Relaxed surfaces of Ta2O5 (C2/m)

Miller indices refer to the conventional cell with roughly a = 42.6 Å, b = 3.8 Å, c = 9.4 Å, beta = 104.7°. A slab's termination, or an adsorbate's site, needn't be the most stable one. Unless it was free, the lattice is the bulk crystal's, which may come from another functional.

A (100) slab (40 O and 16 Ta atoms), relaxed in r2SCAN:
56
Lattice="3.8226 0 0 0 9.3778 0 0 0 34.1043" pbc="T T F"
O 1.911 0.175 7.525
O 0 2.297 7.473
Ta 1.911 2.016 7.978
O 0 8.391 9.021
O 1.911 3.66 9.084
Ta 1.911 8.482 9.216
O 1.911 6.546 9.465
O 1.911 1.187 9.684
Ta 1.911 4.954 10.455
O 0 4.891 10.731
O 1.911 8.719 11.18
O 0 1.522 11.515
Ta 1.911 1.461 11.7
O 1.911 3.362 12.097
O 1.911 5.92 12.461
Ta 1.911 7.763 12.936
O 0 7.868 12.919
O 1.911 0.526 13.356
Ta 1.911 4.328 13.891
O 0 4.618 13.925
O 1.911 2.69 14.758
O 1.911 7.84 14.909
O 0 0.593 15.309
Ta 1.911 0.767 15.389
O 1.911 5.265 15.771
Ta 1.911 7.015 16.726
O 1.911 1.911 17.048
O 0 7.06 17.004
O 0 3.838 17.1
O 1.911 8.986 17.056
Ta 1.911 3.882 17.378
O 1.911 5.633 18.334
Ta 1.911 0.753 18.716
O 0 0.927 18.795
O 1.911 3.057 19.195
O 1.911 8.207 19.346
O 0 6.28 20.179
Ta 1.911 6.57 20.214
O 1.911 0.994 20.748
O 0 3.03 21.185
Ta 1.911 3.135 21.168
O 1.911 4.978 21.643
O 1.911 7.536 22.007
Ta 1.911 0.059 22.404
O 0 9.376 22.59
O 1.911 2.179 22.924
O 0 6.007 23.373
Ta 1.911 5.944 23.65
O 1.911 0.333 24.42
O 1.911 4.352 24.639
Ta 1.911 2.416 24.888
O 1.911 7.238 25.02
O 0 2.507 25.084
Ta 1.911 8.881 26.126
O 1.911 1.345 26.579
O 0 8.601 26.632

A (401) slab (80 O and 32 Ta atoms), relaxed in r2SCAN with the first 46 atoms held:
112
Lattice="3.8226 0 0 1.9113 31.7821 0 0 0 26.7749" pbc="T T F"
O 3.823 29.535 11.207
O 1.911 27.365 11.424
O 3.823 14.923 11.523
Ta 3.823 27.58 11.605
Ta 3.823 12.961 11.68
Ta 3.823 16.808 11.715
O 1.911 20.578 11.71
Ta 3.823 20.537 11.791
Ta 1.911 3.281 11.852
O 3.823 3.334 12.008
O 1.911 16.912 11.96
Ta 3.823 31.469 12.034
Ta 3.823 23.924 12.114
Ta 1.911 6.659 12.219
O 1.911 23.745 12.17
O 1.911 31.22 12.197
O 3.823 6.87 12.349
O 3.823 11.292 12.542
O 3.823 18.813 12.617
O 3.823 25.871 12.638
O 1.911 1.575 12.784
O 1.911 4.772 13.202
O 3.823 21.861 13.247
O 3.823 28.133 13.528
O 3.823 13.44 13.573
O 3.823 16.636 13.99
O 3.823 24.122 14.137
O 1.911 6.919 14.233
O 3.823 31.18 14.158
O 1.911 11.341 14.426
Ta 3.823 11.553 14.555
O 1.911 18.774 14.578
O 1.911 26.248 14.605
Ta 3.823 18.524 14.741
Ta 3.823 26.07 14.66
O 3.823 1.299 14.815
O 1.911 14.877 14.767
Ta 3.823 14.93 14.923
Ta 3.823 29.457 14.984
Ta 1.911 1.403 15.06
Ta 1.911 5.251 15.095
O 1.911 29.415 15.065
Ta 3.823 22.413 15.17
O 1.911 3.288 15.252
O 1.911 22.629 15.351
O 3.823 20.459 15.568
O 3.823 20.509 7.504
O 1.911 3.053 7.574
O 1.911 12.841 7.761
O 3.823 31.207 7.825
O 1.911 18.468 8.074
O 3.823 23.909 8.116
O 1.911 6.319 8.162
O 1.911 25.98 8.243
O 3.823 1.24 8.367
Ta 1.911 1.349 8.486
Ta 3.823 18.874 8.461
O 3.823 8.186 8.572
O 1.911 10.064 8.625
O 1.911 22 8.695
Ta 3.823 22.094 8.745
Ta 3.823 25.761 8.733
Ta 1.911 4.552 8.825
Ta 1.911 8.129 8.914
O 3.823 4.472 9.016
O 1.911 29.644 9.02
Ta 1.911 11.86 9.163
Ta 3.823 29.897 9.19
O 3.823 27.721 9.45
O 3.823 12.05 9.783
O 3.823 20.126 9.867
O 1.911 2.648 10.045
O 3.823 17.53 9.984
O 1.911 0.033 10.169
O 3.823 25.187 10.448
O 3.823 22.466 10.701
O 1.911 5.168 10.841
O 1.911 7.964 10.754
O 1.911 12.89 11.097
O 3.823 5.321 15.677
O 3.823 13.043 15.934
O 3.823 10.248 16.021
O 3.823 27.528 16.074
O 3.823 24.806 16.327
O 3.823 18.178 16.606
O 3.823 15.564 16.73
O 1.911 0.681 16.791
O 3.823 29.867 16.908
O 1.911 6.161 16.992
O 3.823 22.273 17.324
Ta 3.823 6.351 17.612
Ta 3.823 20.096 17.585
O 1.911 13.739 17.759
O 1.911 20.349 17.755
Ta 3.823 10.082 17.861
Ta 3.823 13.659 17.95
Ta 3.823 24.232 18.042
Ta 3.823 27.9 18.03
O 1.911 27.993 18.08
O 3.823 8.148 18.15
O 1.911 10.026 18.202
Ta 3.823 16.862 18.289
Ta 3.823 31.12 18.313
O 1.911 16.971 18.408
O 1.911 24.014 18.532
O 3.823 11.892 18.613
O 3.823 26.085 18.659
O 1.911 31.526 18.7
O 3.823 18.786 18.95
O 3.823 5.37 19.014
O 3.823 15.159 19.2
O 3.823 29.485 19.271

A (001) slab (80 O and 32 Ta atoms), relaxed in r2SCAN with the first 60 atoms held:
112
Lattice="3.8226 0 0 1.9113 21.3057 0 0 0 32.7526" pbc="T T F"
O 1.911 20.022 11.69
O 1.911 3.232 11.848
O 3.823 18.073 11.839
O 3.823 1.284 11.996
Ta 1.911 17.961 12.114
O 3.823 8.138 12.16
O 3.823 11.238 12.354
O 1.911 15.983 12.575
Ta 1.911 11.646 12.775
O 1.911 6.255 12.936
Ta 3.823 6.48 13.078
O 3.823 20.931 13.413
Ta 1.911 21.212 13.439
O 3.823 4.318 13.481
O 1.911 18.379 13.92
O 1.911 13.119 14.056
O 3.823 14.981 14.217
Ta 1.911 15.114 14.315
O 1.911 10.767 14.434
O 3.823 1.456 14.702
O 3.823 7.015 14.877
Ta 3.823 3.375 15.143
O 1.911 3.387 15.233
O 1.911 20.397 15.262
O 1.911 16.475 15.664
Ta 1.911 12.13 15.94
Ta 1.911 18.499 15.943
O 3.823 11.882 15.954
O 3.823 18.384 16.091
O 1.911 14.074 16.237
O 3.823 4.834 16.516
O 1.911 0.523 16.662
Ta 3.823 0.408 16.81
Ta 3.823 6.778 16.813
O 1.911 7.025 16.799
O 3.823 2.432 17.089
O 3.823 15.521 17.52
O 1.911 19.816 17.491
Ta 1.911 15.533 17.61
O 1.911 11.892 17.875
O 1.911 17.451 18.05
O 3.823 8.141 18.318
Ta 3.823 3.794 18.438
O 1.911 3.926 18.536
O 3.823 5.788 18.697
O 3.823 0.528 18.833
O 1.911 14.589 19.271
Ta 1.911 19.001 19.314
O 3.823 19.282 19.34
Ta 1.911 12.427 19.674
O 3.823 12.652 19.816
Ta 3.823 7.262 19.978
O 3.823 2.925 20.177
O 1.911 7.669 20.399
Ta 3.823 0.946 20.638
O 1.911 10.769 20.592
O 1.911 17.624 20.756
O 1.911 0.834 20.914
O 3.823 15.675 20.905
O 1.911 20.191 21.062
O 1.911 2.477 7.429
O 3.823 7.207 7.449
O 1.911 9.33 7.44
Ta 3.823 8.967 7.895
O 3.823 17.061 7.889
Ta 3.823 2.521 7.991
O 3.823 4.48 7.987
O 3.823 0.614 8.349
Ta 1.911 17.045 8.456
O 1.911 15.11 8.772
O 1.911 18.995 8.764
Ta 3.823 5.952 9.141
O 1.911 6.219 9.226
O 3.823 10.47 9.272
O 3.823 8.122 9.675
Ta 1.911 20.608 9.737
O 3.823 2.743 9.806
O 3.823 20.845 9.946
O 1.911 16.974 10.303
Ta 1.911 14.865 10.688
O 3.823 15.004 10.835
Ta 3.823 9.633 10.947
O 3.823 5.245 10.982
O 1.911 10.057 11.357
O 1.911 13.126 11.451
Ta 3.823 3.21 11.648
Ta 1.911 15.698 21.104
O 3.823 5.781 21.301
O 3.823 8.851 21.395
Ta 1.911 9.274 21.805
O 1.911 13.663 21.771
O 1.911 3.903 21.917
Ta 3.823 4.042 22.064
O 3.823 1.934 22.449
O 3.823 19.368 22.806
O 1.911 16.164 22.947
Ta 1.911 19.605 23.016
O 1.911 10.785 23.078
O 1.911 8.437 23.481
O 3.823 12.688 23.526
Ta 1.911 12.955 23.612
O 3.823 3.798 23.98
O 1.911 21.218 23.989
Ta 3.823 1.863 24.296
O 1.911 18.293 24.403
O 1.911 14.427 24.766
Ta 1.911 16.387 24.762
O 1.911 1.846 24.863
Ta 1.911 9.941 24.857
O 3.823 9.577 25.313
O 1.911 11.701 25.304
O 3.823 16.431 25.324

A (310) slab (120 O and 48 Ta atoms), relaxed in r2SCAN with the first 62 atoms held:
168
Lattice="9.3778 0 0 -3.9289 21.3804 0 0 0 25.9501" pbc="T T F"
O 0.543 5.582 10.989
Ta -2.363 20.05 11.049
O -0.392 20.36 11.135
O 1.912 20.351 11.133
Ta 3.882 20.661 11.219
O 4.906 13.748 11.278
O 0.18 0.208 11.477
O 6.384 7.251 11.454
O 1.537 14.537 11.498
Ta 4.681 0.579 11.58
O 6.986 1.035 11.707
O 2.756 1.189 11.75
O 3.068 8.738 11.868
O -1.518 15.854 11.865
Ta 1.117 2.023 11.982
O 4.929 2.533 12.124
O 4.627 16.831 12.137
Ta 7.051 2.931 12.235
O 0.249 10.153 12.262
O -0.479 3.4 12.366
Ta 2.078 10.563 12.376
O 2.069 3.752 12.464
O 0.596 18.168 12.509
Ta 3.973 4.133 12.57
O 6.097 4.628 12.707
O 3.674 11.673 12.685
Ta -0.858 11.793 12.718
O 6.588 12.049 12.789
O 1.216 12.251 12.846
Ta 0.464 5.314 12.899
O -2.316 19.805 12.964
O 3.836 19.881 12.986
O 4.233 6.054 13.105
Ta 4.985 12.99 13.051
O -1.139 6.256 13.161
Ta 6.307 6.512 13.232
O -0.648 13.677 13.243
O 1.775 6.632 13.265
O 4.853 0.137 13.441
Ta 1.476 14.172 13.38
O 3.38 14.553 13.486
Ta 3.371 7.742 13.574
O 5.928 14.905 13.584
O 5.2 8.152 13.688
Ta -1.602 15.374 13.715
O 0.822 1.474 13.813
O 0.52 15.772 13.826
Ta 4.332 16.282 13.968
O 6.967 2.451 14.086
O 2.381 9.567 14.082
O 2.693 17.116 14.2
O -1.537 17.269 14.243
Ta 0.768 17.726 14.37
O 3.912 3.768 14.452
O -0.935 11.054 14.496
O 5.268 18.097 14.473
O 0.543 4.557 14.672
Ta -2.363 19.025 14.731
O -0.392 19.334 14.817
O 1.912 19.326 14.815
Ta 3.882 19.636 14.901
O 4.906 12.723 14.961
O 9.121 0.445 7.024
O 5.669 0.599 7.018
O 2.637 1.505 7.452
O 4.789 14.572 7.518
O 6.34 2.813 7.621
Ta 7.475 0.979 7.711
O 4.051 3.773 7.825
Ta 4.484 1.846 7.869
O 1.797 13.831 8.04
O -1.547 16.805 8.008
O 2.898 10.088 8.147
O 0.128 11.622 8.06
O 8.637 2.519 8.227
O -0.575 5.291 8.237
Ta 1.037 1.204 8.416
Ta 7.41 4.103 8.614
O 2.012 5.605 8.599
O 4.821 17.881 8.577
Ta 2.081 12.031 8.7
O 6.014 5.628 8.75
O 6.68 12.921 8.771
O 0.609 19.333 8.834
Ta 3.824 5.276 8.925
O 4.163 7.202 9.089
O 3.809 12.548 9.1
Ta 5.111 14.057 9.131
Ta -0.912 12.662 9.224
O 7.604 0.112 9.282
O -1.313 7.545 9.302
O -2.467 21.048 9.269
Ta 0.459 6.504 9.407
O -0.626 14.55 9.377
O 1.597 8.006 9.525
O 4.683 1.422 9.595
Ta 3.244 9.08 9.624
O 3.258 15.542 9.633
Ta 6.201 7.523 9.658
O 5.3 9.184 9.691
Ta 1.45 14.921 9.657
Ta -1.576 16.47 9.691
O 5.968 15.763 9.836
O 1.09 2.28 9.943
O 0.57 16.658 9.884
O 1.07 12.804 10.092
Ta 4.316 17.22 10.096
O 7.167 3.73 10.337
O 2.372 10.636 10.432
O 2.707 18.164 10.406
O -1.687 18.335 10.432
Ta 0.835 18.714 10.44
O 3.896 4.725 10.641
O 5.186 19.282 10.727
O -1.2 11.776 10.844
O 6.649 6.528 15.106
O -3.667 20.403 15.223
O 1.552 13.58 15.309
O 2.742 0.141 15.544
O 3.077 7.669 15.518
Ta 0.685 20.972 15.51
O 3.207 21.351 15.519
O -1.718 14.575 15.613
Ta 1.133 1.085 15.854
O 4.379 5.501 15.858
O 4.358 16.025 16.007
O 4.879 1.647 16.066
O 8.858 2.542 16.114
Ta 7.025 1.835 16.259
O 2.19 2.763 16.317
Ta 3.999 3.384 16.293
O 0.149 9.121 16.259
Ta 2.205 9.225 16.326
Ta -0.752 10.782 16.292
O 3.852 10.299 16.425
O 0.766 16.883 16.355
Ta 4.99 11.801 16.543
O 6.075 3.755 16.573
O 6.762 10.76 16.648
Ta 6.361 5.643 16.726
O -2.155 18.193 16.669
O 3.986 18.637 16.681
Ta 0.338 4.248 16.819
O 1.64 5.757 16.85
O 1.286 11.102 16.861
Ta 1.625 13.029 17.025
O 0.911 20.353 17.117
O 8.147 5.384 17.18
Ta 3.368 6.273 17.25
O -0.565 12.677 17.2
Ta -1.961 14.202 17.336
O 0.628 0.424 17.373
O 3.437 12.7 17.351
Ta 4.412 17.101 17.534
O 6.024 13.014 17.713
O 6.189 15.786 17.723
O 2.551 8.217 17.804
O 6.996 1.5 17.942
O 3.652 4.474 17.91
O 5.321 6.683 17.89
O 1.398 14.532 18.125
Ta 0.965 16.459 18.081
Ta -2.026 17.325 18.239
O -0.891 15.492 18.329
O 0.66 3.733 18.432
O 2.811 16.8 18.498
O -0.22 17.706 18.932
O 5.705 17.86 18.926

A (31-1) slab (120 O and 48 Ta atoms), relaxed in r2SCAN with the first 64 atoms held:
168
Lattice="10.127 0 0 -2.9168 20.8525 0 0 0 25.2462" pbc="T T F"
Ta 6.529 3.641 10.648
O 5.6 19.046 10.608
O 4.815 9.103 10.803
Ta -1.516 12.392 10.799
O -0.491 10.645 10.946
Ta 5.84 7.356 10.95
O 8.851 0.702 11.142
Ta -2.205 16.107 11.102
O 3.773 1.155 11.207
O -1.321 14.311 11.183
O 8.24 4.014 11.413
O 2.901 4.934 11.444
O 4.543 13.807 11.434
O -2.145 18.047 11.433
Ta 7.218 19.895 11.409
O 7.629 6.98 11.629
O 0.405 12.739 11.647
Ta 1.203 10.957 11.695
Ta 9.719 2.507 11.785
O 2.12 9.028 11.769
O 4.284 16.985 11.829
O -0.24 16.39 11.958
O 3.552 20.158 12.028
Ta 9.113 5.921 12.074
Ta 0.645 14.693 12.055
O -1.084 20.096 12.194
O 1.109 1.556 12.261
O 5.73 3.404 12.37
O 0.473 4.224 12.42
Ta -0.011 18.379 12.366
O 7.819 11.888 12.482
O 2.681 12.001 12.47
O 0.201 7.194 12.777
O 5.19 7.308 12.764
O 2.409 14.972 12.826
Ta 2.892 0.817 12.88
O 7.278 15.792 12.876
O 1.772 17.64 12.985
O 1.049 19.952 13.052
Ta 2.236 4.503 13.191
Ta 3.895 13.275 13.172
O 6.54 19.89 13.218
O 3.121 2.805 13.289
O 8.724 2.211 13.417
O 0.762 10.168 13.478
Ta 3.29 16.689 13.461
O 2.477 6.457 13.599
Ta 1.679 8.238 13.551
O 5.379 12.216 13.617
O 5.027 1.149 13.813
O 8.466 5.389 13.813
O -0.02 14.262 13.802
O 4.768 15.182 13.833
Ta 2.874 20.154 13.837
O -0.891 18.041 14.039
Ta 5.087 3.089 14.144
O 4.203 4.885 14.063
O 4.157 18.494 14.104
O 3.373 8.551 14.3
Ta 7.168 11.84 14.296
Ta 4.397 6.804 14.447
O 8.193 10.093 14.443
O 7.408 0.15 14.638
Ta 6.479 15.555 14.598
O 6.53 6.137 6.634
O 0.785 0.957 7.148
O -1.651 18.359 7.073
O 1.897 12.527 7.312
O 0.12 15.084 7.29
O 4.863 1.566 7.53
O -0.758 6.69 7.646
O 0.502 4.258 7.715
Ta -0.621 16.784 7.656
O 0.952 17.708 7.732
Ta -1.551 20.133 7.855
Ta 7.499 6.195 8.061
O 3.364 9.508 8.238
O 0.236 20.31 8.184
Ta 0.897 2.533 8.287
O 4.809 11.814 8.274
O 5.06 17.338 8.332
Ta 2.98 11.445 8.363
O 2.541 5.338 8.52
Ta 1.313 14.081 8.523
O 2.737 15.317 8.523
O 5.089 20.758 8.542
Ta 0.685 6.076 8.668
O 5.121 14.632 8.736
O 2.582 2.317 8.922
O 7.247 4.582 8.994
Ta 4.515 1.5 9.219
O 6.714 7.487 9.208
O -0.248 12.926 9.233
Ta 1.6 18.886 9.158
O 1.589 7.651 9.265
O -1.235 16.499 9.301
O 4.754 3.503 9.526
O -2.139 20.255 9.542
O 2.514 20.515 9.457
O 2.995 12.872 9.626
Ta 4.386 16.415 9.599
Ta 5.071 13.152 9.691
O 2.897 17.773 9.729
O -0.103 2.569 9.8
Ta 3.765 5.086 9.864
O 4.059 7.014 9.878
Ta 3.083 8.756 9.941
O 2.11 10.592 9.972
O 6.896 12.564 9.982
O 6.452 1.837 10.098
Ta 4.516 20.592 10.197
O -0.156 5.754 10.263
O 1.155 14.834 10.29
O 6.287 16.021 10.349
O 0.358 18.649 10.438
O 5.568 5.443 10.775
O 7.44 13.753 14.471
O 2.523 0.547 14.808
O 6.722 3.175 14.898
O 1.726 4.362 14.956
O 3.037 13.441 14.984
Ta 5.575 19.457 15.049
O 6.556 17.359 15.148
O 6.112 6.632 15.264
O 0.771 8.604 15.274
Ta -0.202 10.44 15.305
O -1.178 12.182 15.369
Ta -0.883 14.11 15.382
O 2.985 16.627 15.446
O -0.015 1.423 15.518
Ta 8.622 2.78 15.647
Ta 7.937 6.044 15.555
O -0.114 6.324 15.62
O -1.873 15.693 15.72
O 2.103 19.794 15.704
O -2.55 19.533 15.789
O 4.116 2.697 15.945
O 3.129 6.27 16.013
O 1.293 11.545 15.981
O 6.294 11.709 16.038
Ta -1.634 17.696 16.028
Ta 1.282 0.31 16.088
O 5.762 14.614 16.252
O 0.299 16.879 16.324
O 7.888 4.564 16.51
Ta 2.197 13.12 16.578
O 0.144 3.878 16.723
Ta 1.569 5.115 16.724
O 0.34 13.858 16.726
O 5.002 19.29 16.704
O 7.949 1.858 16.915
Ta -0.099 7.751 16.883
O 8.199 7.382 16.972
O -0.483 9.688 17.009
Ta 1.984 16.663 16.959
O -0.272 19.738 17.062
Ta 5.51 13.001 17.185
Ta 1.516 19.915 17.391
O 1.93 1.488 17.514
O 2.379 14.938 17.531
Ta 3.502 2.412 17.59
O 3.639 12.506 17.601
O -1.981 17.63 17.716
O 0.984 6.669 17.934
O 2.762 4.112 17.956
O 2.097 18.239 18.098
O 4.533 0.836 18.173
O 6.479 13.059 18.612

A (40-1) slab (160 O and 64 Ta atoms), relaxed in r2SCAN with the first 98 atoms held:
224
Lattice="7.6452 0 0 1.9113 24.5217 0 0 0 30.6714" pbc="T T F"
O 1.911 14.358 11.921
O 5.734 14.358 11.921
Ta 3.823 14.15 12.11
Ta 7.645 14.15 12.11
O 3.823 12.172 12.406
O 7.645 12.172 12.406
O 3.823 16.244 12.408
O 7.645 16.244 12.408
O 3.823 21.976 12.826
O 7.645 21.976 12.826
O 3.823 6.302 12.92
O 7.645 6.302 12.92
Ta 3.823 19.978 12.98
Ta 7.645 19.978 12.98
O 1.911 20.053 13.032
O 5.734 20.053 13.032
Ta 3.823 4.363 13.147
Ta 7.645 4.363 13.147
O 1.911 3.777 13.165
O 5.734 3.777 13.165
O 3.823 2.234 13.343
O 7.645 2.234 13.343
Ta 1.911 1.649 13.361
Ta 5.734 1.649 13.361
O 1.911 10.48 13.476
O 5.734 10.48 13.476
Ta 3.823 10.555 13.528
Ta 7.645 10.555 13.528
O 3.823 24.231 13.588
O 7.645 24.231 13.588
O 3.823 8.557 13.683
O 7.645 8.557 13.683
O 3.823 14.289 14.1
O 7.645 14.289 14.1
O 3.823 18.361 14.102
O 7.645 18.361 14.102
Ta 3.823 16.383 14.398
Ta 7.645 16.383 14.398
O 1.911 16.175 14.588
O 5.734 16.175 14.588
O 3.823 4.998 14.914
O 7.645 4.998 14.914
Ta 3.823 7.029 14.92
Ta 7.645 7.029 14.92
Ta 3.823 22.697 14.889
Ta 7.645 22.697 14.889
O 1.911 22.859 14.857
O 5.734 22.859 14.857
O 3.823 20.783 14.987
O 7.645 20.783 14.987
O 1.911 6.873 15.112
O 5.734 6.873 15.112
O 1.911 1.547 15.327
O 5.734 1.547 15.327
O 3.823 11.148 15.344
O 7.645 11.148 15.344
O 1.911 13.087 15.641
O 5.734 13.087 15.641
Ta 3.823 13.215 15.909
Ta 7.645 13.215 15.909
O 1.911 19.182 16.111
O 5.734 19.182 16.111
O 3.823 17.182 16.228
O 7.645 17.182 16.228
Ta 3.823 19.214 16.296
Ta 7.645 19.214 16.296
O 3.823 8.3 16.399
O 7.645 8.3 16.399
O 3.823 23.398 16.702
O 7.645 23.398 16.702
O 3.823 14.832 16.816
O 7.645 14.832 16.816
O 1.911 10.247 17.143
O 5.734 10.247 17.143
O 3.823 0.853 17.242
O 7.645 0.853 17.242
Ta 1.911 1.11 17.171
Ta 5.734 1.11 17.171
Ta 3.823 9.991 17.215
Ta 7.645 9.991 17.215
O 3.823 20.791 17.569
O 7.645 20.791 17.569
O 3.823 12.224 17.683
O 7.645 12.224 17.683
O 1.911 2.8 17.987
O 5.734 2.8 17.987
Ta 3.823 16.408 18.09
Ta 7.645 16.408 18.09
O 3.823 18.44 18.157
O 7.645 18.44 18.157
O 1.911 16.44 18.274
O 5.734 16.44 18.274
Ta 3.823 22.407 18.476
Ta 7.645 22.407 18.476
O 1.911 22.535 18.744
O 5.734 22.535 18.744
O 3.823 24.474 19.041
O 7.645 24.474 19.041
O 3.822 21.397 7.107
O 7.646 5.902 7.622
O 1.993 7.904 7.555
O 5.653 7.904 7.556
O 1.905 14.249 7.903
O 5.74 14.249 7.903
Ta 7.646 7.673 8.024
O 7.645 12.136 8.136
Ta 3.823 8.097 8.171
O 3.823 12.202 8.269
Ta 7.645 14.017 8.449
Ta 3.823 14.144 8.434
O 7.643 2.903 8.655
O 3.822 18.73 8.743
Ta 3.823 20.796 8.703
O 7.645 9.577 8.772
O 3.823 9.757 8.82
O 7.645 18.502 8.823
O 1.777 20.643 8.825
O 5.869 20.642 8.824
O 3.827 2.474 9.036
O 2.027 4.801 9.033
O 5.618 4.805 9.033
Ta 7.645 4.525 9.208
O 3.823 15.826 9.285
Ta 3.824 4.164 9.383
O 7.645 15.718 9.395
Ta 7.645 20.441 9.391
O 3.822 7.201 9.777
O 7.646 7.162 9.821
Ta 7.645 11.126 9.803
Ta 3.823 11.389 10.015
O 3.824 22.328 10.003
O 1.899 11.319 10.209
O 5.746 11.319 10.209
O 7.645 13.354 10.224
O 3.823 13.452 10.244
Ta 3.822 17.607 10.184
O 7.644 22.19 10.217
Ta 7.645 17.372 10.268
O 1.916 17.425 10.6
O 5.73 17.425 10.599
O 7.645 19.482 11.132
O 7.645 4.41 11.209
O 3.823 4.314 11.27
O 3.823 19.254 11.294
O 7.645 9.747 11.504
O 3.823 9.768 11.498
Ta 3.823 23.462 11.501
O 1.911 23.693 11.474
O 5.734 23.694 11.479
O 1.909 1.033 11.622
O 5.736 1.049 11.615
O 1.917 7.669 11.63
O 5.728 7.669 11.63
Ta 3.822 7.867 11.632
Ta 7.645 7.855 11.627
Ta 7.644 23.51 11.573
O 7.664 9.569 19.099
O 3.797 9.715 19.139
O 1.93 6.022 19.171
O 5.725 5.969 19.297
Ta 1.914 3.963 19.391
Ta 5.735 4.121 19.427
Ta 3.825 12.942 19.418
Ta 7.648 12.824 19.475
O 3.826 14.767 19.473
O 7.645 14.758 19.463
O 3.786 4.102 19.607
O 7.685 4.125 19.612
O 1.91 12.726 19.653
O 5.739 12.721 19.652
O 1.917 19.344 19.855
O 5.729 19.344 19.856
Ta 3.825 19.106 20.041
Ta 7.648 19.187 19.991
O 7.645 17.152 20.216
O 7.645 21.229 20.239
O 3.822 21.218 20.257
O 3.822 17.181 20.411
O 5.744 2.536 20.8
O 1.907 2.637 20.832
Ta 1.925 6.695 20.841
Ta 1.913 0.387 20.933
Ta 5.735 0.416 20.917
O 3.814 0.687 20.944
O 7.656 0.677 20.947
O 7.652 11.328 20.851
O 3.827 11.523 20.948
O 1.915 8.838 21.03
O 5.718 8.887 20.996
Ta 7.623 9.311 20.965
Ta 3.829 9.406 21.013
O 3.788 7.317 21.119
O 7.679 7.259 21.105
Ta 7.644 15.556 21.27
Ta 5.719 6.673 21.383
O 5.714 4.787 21.496
O 1.93 5.116 21.733
O 7.643 13.554 21.677
O 3.828 23.259 21.747
O 7.643 23.251 21.741
O 1.747 15.708 21.904
O 5.896 15.708 21.904
Ta 3.822 15.855 21.897
O 7.646 19.438 21.933
O 3.823 19.452 21.988
Ta 3.823 21.329 22.147
Ta 7.645 21.351 22.143
O 3.821 13.818 22.188
Ta 5.736 3.054 22.646
Ta 1.913 3.078 22.683
Ta 7.648 11.936 22.726
O 1.905 21.413 22.707
O 5.742 21.41 22.708
O 7.652 10.015 22.778
O 3.803 10.064 22.804
Ta 3.823 12.054 22.794
O 1.911 1.311 22.918
O 5.735 1.275 22.9
O 3.817 3.413 23.138
O 7.653 3.421 23.133
O 5.743 6.895 23.105
O 1.871 12.104 23.309
O 5.77 12.096 23.304
O 3.822 16.654 23.406

A (201) slab (80 O and 32 Ta atoms), relaxed in r2SCAN with the first 72 atoms held:
112
Lattice="3.8226 0 0 1.9113 25.3786 0 0 0 32.5579" pbc="T T F"
O 3.823 8.927 11.741
O 1.911 15.064 11.787
O 3.823 5.818 11.858
O 1.911 10.931 11.923
O 3.823 12.967 11.871
O 3.823 23.426 11.903
Ta 1.911 23.405 11.992
Ta 3.823 11.09 12.136
Ta 1.911 19.767 12.811
O 1.911 7.431 13.044
Ta 3.823 7.452 12.955
O 3.823 19.927 13.024
O 1.911 17.891 13.076
O 1.911 25.04 13.088
O 3.823 15.793 13.159
O 1.911 21.93 13.206
O 3.823 2.07 13.411
O 1.911 4.246 13.356
Ta 3.823 4.086 13.452
Ta 1.911 16.023 13.698
O 3.823 10.947 14.008
O 3.823 5.877 14.436
Ta 3.823 0.658 14.822
O 3.823 8.324 14.759
O 1.911 0.91 14.947
O 1.911 14.609 14.934
O 1.911 20.145 15.061
O 3.823 22.361 15.12
Ta 1.911 22.158 15.337
O 3.823 3.475 15.385
O 1.911 16.942 15.421
Ta 3.823 10.034 15.731
O 1.911 24.234 15.677
O 1.911 10.27 15.806
Ta 3.823 6.666 16.183
O 3.823 18.623 16.236
O 1.911 6.755 16.322
Ta 1.911 18.712 16.375
O 3.823 15.109 16.752
Ta 1.911 15.345 16.827
O 3.823 1.144 16.88
O 3.823 8.437 17.137
Ta 3.823 3.221 17.221
O 1.911 21.903 17.173
O 1.911 3.017 17.438
O 3.823 5.233 17.497
O 3.823 10.769 17.624
O 3.823 24.468 17.611
Ta 1.911 24.721 17.736
O 1.911 17.054 17.799
O 1.911 19.502 18.122
O 1.911 14.432 18.55
Ta 3.823 9.355 18.86
Ta 1.911 21.293 19.106
O 1.911 23.309 19.147
O 3.823 21.133 19.202
O 3.823 3.448 19.352
O 1.911 9.586 19.398
O 3.823 0.339 19.469
O 1.911 5.452 19.534
O 3.823 7.488 19.482
O 3.823 17.948 19.514
Ta 1.911 17.927 19.603
Ta 3.823 5.612 19.747
Ta 1.911 14.288 20.422
Ta 3.823 1.973 20.566
O 3.823 14.448 20.635
O 1.911 1.952 20.655
O 1.911 12.412 20.687
O 1.911 19.561 20.699
O 3.823 10.314 20.77
O 1.911 16.452 20.817
O 1.911 2.195 7.304
O 3.823 0.105 7.486
Ta 3.823 2.066 7.836
O 1.911 22.23 7.828
O 3.823 3.947 8.449
Ta 1.911 24.001 8.647
O 3.823 23.965 8.834
O 3.823 20.392 8.892
Ta 1.911 20.867 9.194
O 3.823 1.681 9.592
O 3.823 14.945 9.6
O 1.911 5.246 9.954
Ta 3.823 4.793 10.153
O 1.911 22.381 10.272
O 1.911 24.851 10.539
O 1.911 19.898 10.938
Ta 3.823 14.738 11.309
O 3.823 3.368 11.386
Ta 3.823 1.224 11.494
O 1.911 1.275 11.632
O 3.823 24.103 20.926
Ta 1.911 24.155 21.064
Ta 1.911 10.641 21.249
O 1.911 22.011 21.172
O 3.823 5.481 21.62
O 3.823 0.527 22.019
O 3.823 2.998 22.286
Ta 1.911 20.585 22.405
O 3.823 20.132 22.604
O 1.911 10.433 22.958
O 1.911 23.697 22.966
Ta 3.823 4.511 23.364
O 1.911 1.414 23.724
O 1.911 4.987 23.666
Ta 3.823 1.378 23.911
O 1.911 21.432 24.109
O 3.823 3.149 24.73
Ta 1.911 23.313 24.722
O 1.911 25.274 25.072
O 3.823 23.183 25.254
